Relaxed structures: R-3m Y2C(0001) on P63/mcm Ti5Si3(0001)

4 cells of Y2C(0001) on 1 of Ti5Si3(0001), with [11-20] along [11-20]; the film is strained by +3.0% and +3.0% in the plane and −2.0% along its normal. The learned potential PET-MAD placed the film on the substrate, for up to three pairs of terminations. DFT then relaxed up to 6 Å on each side of the interface, with the rest of the substrate held and the rest of the film rigid, and the same atoms of each slab alone.

The interface (8 C, 15 Si, 25 Ti and 16 Y atoms), relaxed in r2SCAN+rVV10:
64
Lattice="7.44 0 0 -3.72 6.4432 0 0 0 35.84" pbc="T T F"
Ti 3.717 2.154 6.617
Ti -0.004 4.294 6.617
Si 2.938 0.001 7.791
Si -1.47 2.546 7.797
Si 2.251 3.902 7.794
Ti 5.593 0.002 8.036
Ti 0.925 1.598 8.036
Ti -2.797 4.849 8.036
Ti 3.72 2.147 9.114
Ti -0.001 4.296 9.114
Ti -0.928 1.607 10.415
Ti 2.793 4.834 10.416
Ti -1.861 6.441 10.415
Si 1.461 2.529 10.455
Si -2.259 3.912 10.456
Si 0.801 6.442 10.457
Ti 3.72 2.148 11.693
Ti -0.001 4.295 11.692
Si 2.918 0 12.97
Ti 5.58 0 12.97
Ti 0.93 1.611 12.97
Si -1.459 2.527 12.97
Si 2.261 3.916 12.97
Ti -2.79 4.832 12.97
Ti 3.726 2.148 14.262
Ti 0.005 4.303 14.259
Si 4.509 0.009 15.523
Ti -0.915 1.59 15.495
Si 1.469 2.533 15.483
Si -2.226 3.868 15.527
Ti 2.799 4.82 15.589
Ti -1.84 6.426 15.56
Ti 0.084 4.319 16.928
Ti 3.654 2.162 16.958
Ti 0.833 1.514 17.81
Ti -2.808 4.931 17.786
Ti 5.626 0.046 17.887
Si -1.478 2.603 17.949
Si -0.779 6.441 18.165
Si 2.285 3.927 18.288
Y 0.457 4.828 20.519
Y 2.456 1.683 20.591
Y 6.123 1.641 20.691
Y 4.185 4.95 20.68
C 0.524 2.727 21.935
C 4.246 2.734 21.972
C -1.331 5.956 21.988
C 2.402 5.951 21.996
Y 0.549 0.601 23.284
Y 4.241 0.569 23.252
Y -1.34 3.824 23.257
Y 2.367 3.804 23.252
Y 0.548 2.732 26.601
Y 4.268 2.732 26.601
Y -1.312 5.954 26.601
Y 2.408 5.954 26.601
C 0.542 0.584 27.974
C 4.262 0.584 27.974
C -1.318 3.806 27.974
C 2.402 3.806 27.974
Y 2.404 1.657 29.214
Y 6.124 1.657 29.214
Y 0.544 4.879 29.214
Y 4.264 4.879 29.214

The strained slab of R-3m Y2C(0001) alone (8 C and 16 Y atoms), relaxed in r2SCAN+rVV10:
24
Lattice="7.44 0 0 -3.72 6.4432 0 0 0 21.6" pbc="T T F"
Y 2.419 1.707 6.594
Y 6.139 1.707 6.594
Y 0.559 4.928 6.594
Y 4.279 4.928 6.594
C 0.563 2.778 7.736
C 4.283 2.778 7.736
C -1.297 5.999 7.735
C 2.423 5.999 7.735
Y 0.563 0.63 9.204
Y 4.283 0.63 9.204
Y -1.297 3.852 9.204
Y 2.423 3.852 9.204
Y 0.576 2.773 12.476
Y 4.296 2.773 12.476
Y -1.284 5.994 12.476
Y 2.436 5.994 12.476
C 0.57 0.625 13.85
C 4.29 0.625 13.85
C -1.29 3.846 13.85
C 2.43 3.846 13.85
Y 2.432 1.698 15.089
Y 6.152 1.698 15.089
Y 0.572 4.919 15.089
Y 4.292 4.919 15.089

The interface (8 C, 15 Si, 25 Ti and 16 Y atoms), relaxed in r2SCAN+rVV10:
64
Lattice="7.44 0 0 -3.72 6.4432 0 0 0 35.84" pbc="T T F"
Ti 3.716 2.153 6.577
Si 2.938 0.02 7.73
Si 5.954 2.535 7.731
Si 2.268 3.892 7.735
Ti 5.614 0.019 7.963
Ti 0.928 1.572 7.962
Ti 4.617 4.86 7.964
Ti -0.003 4.296 8.908
Ti 3.721 2.148 9.06
Ti 1.859 0.005 10.325
Ti 6.507 1.605 10.324
Si 1.445 2.544 10.349
Si -2.24 3.919 10.35
Ti 2.797 4.831 10.325
Si 0.795 6.422 10.35
Ti 3.719 2.148 11.598
Ti -0.001 4.295 11.601
Si 2.918 0 12.874
Ti 5.58 0 12.874
Ti 0.93 1.611 12.874
Si -1.459 2.527 12.874
Si 2.261 3.916 12.874
Ti -2.79 4.832 12.874
Ti 0 4.295 14.149
Ti 3.72 2.147 14.157
Si 1.444 2.537 15.401
Si -2.245 3.924 15.4
Si 0.8 6.425 15.4
Ti 1.861 0.002 15.453
Ti 6.507 1.611 15.453
Ti 2.791 4.83 15.451
Ti 3.72 2.147 16.67
Ti -0.001 4.295 16.807
Ti 5.622 0.015 17.782
Ti 0.921 1.567 17.783
Ti 4.617 4.862 17.782
Si -1.463 2.579 18.128
Si 2.217 3.887 18.127
Si -0.754 6.42 18.128
Ti 3.72 2.148 19.237
Y 0.001 4.293 20.388
Y 1.706 0.948 20.769
Y 5.767 1.002 20.768
Y 3.688 4.491 20.768
C 3.721 2.147 21.653
C -0.003 2.138 22.076
C -1.869 5.377 22.078
C 1.87 5.37 22.077
Y -1.844 3.23 23.248
Y 1.845 3.228 23.249
Y 0.001 6.424 23.248
Y 3.72 6.442 23.464
Y 0.012 2.139 26.625
Y 3.732 2.139 26.625
Y -1.848 5.36 26.625
Y 1.872 5.36 26.625
C -1.854 3.212 27.998
C 1.866 3.212 27.998
C -3.714 6.434 27.998
C 0.006 6.434 27.998
Y 1.868 1.064 29.238
Y 5.588 1.064 29.238
Y 0.008 4.285 29.238
Y 3.728 4.285 29.238

The interface (8 C, 15 Si, 25 Ti and 16 Y atoms), relaxed in r2SCAN+rVV10:
64
Lattice="7.44 0 0 -3.72 6.4432 0 0 0 35.84" pbc="T T F"
Si 2.897 0.001 6.991
Si -1.446 2.507 6.993
Si 2.274 3.939 6.994
Ti 5.627 0.003 7.092
Ti 0.911 1.574 7.088
Ti -2.811 4.874 7.091
Ti 3.72 2.148 8.057
Ti -0.001 4.296 8.057
Si 4.505 0 9.476
Ti -0.922 1.597 9.513
Si 1.468 2.542 9.474
Si -2.252 3.9 9.475
Ti 2.799 4.844 9.514
Ti -1.875 6.442 9.51
Ti 3.72 2.148 10.745
Ti 0 4.295 10.745
Si 2.918 0 12.026
Ti 5.58 0 12.026
Ti 0.93 1.611 12.026
Si -1.459 2.527 12.026
Si 2.261 3.916 12.026
Ti -2.79 4.832 12.026
Ti 3.721 2.147 13.308
Ti 0 4.296 13.305
Ti -0.924 1.605 14.57
Si 1.46 2.53 14.561
Si -2.257 3.913 14.563
Ti 2.793 4.838 14.571
Ti -1.866 6.441 14.571
Si 0.8 6.441 14.562
Ti 3.721 2.147 15.89
Ti 0.003 4.296 15.861
Ti 5.588 0 17.041
Ti 0.929 1.606 17.04
Ti -2.791 4.838 17.041
Si -1.436 2.529 17.185
Si 2.251 3.935 17.189
Si -0.809 6.423 17.19
Ti 3.723 2.148 18.215
Ti 0.002 4.292 18.322
Y -3.71 6.44 20.107
Y 3.673 0.057 20.344
Y 5.565 3.139 20.344
Y 1.948 3.24 20.344
C 0.009 4.292 21.477
C 5.599 1.049 21.664
C 1.846 1.074 21.663
C 3.743 4.311 21.664
Y 0.017 2.11 22.899
Y -1.883 5.377 22.899
Y 1.896 5.39 22.899
Y 3.729 2.145 22.962
Y 1.881 1.066 26.241
Y 5.601 1.066 26.241
Y 0.021 4.288 26.241
Y 3.741 4.288 26.241
C 0.015 2.14 27.615
C 3.735 2.14 27.615
C -1.845 5.361 27.615
C 1.875 5.361 27.615
Y -1.843 3.213 28.854
Y 1.877 3.213 28.854
Y -3.703 6.434 28.854
Y 0.017 6.434 28.854
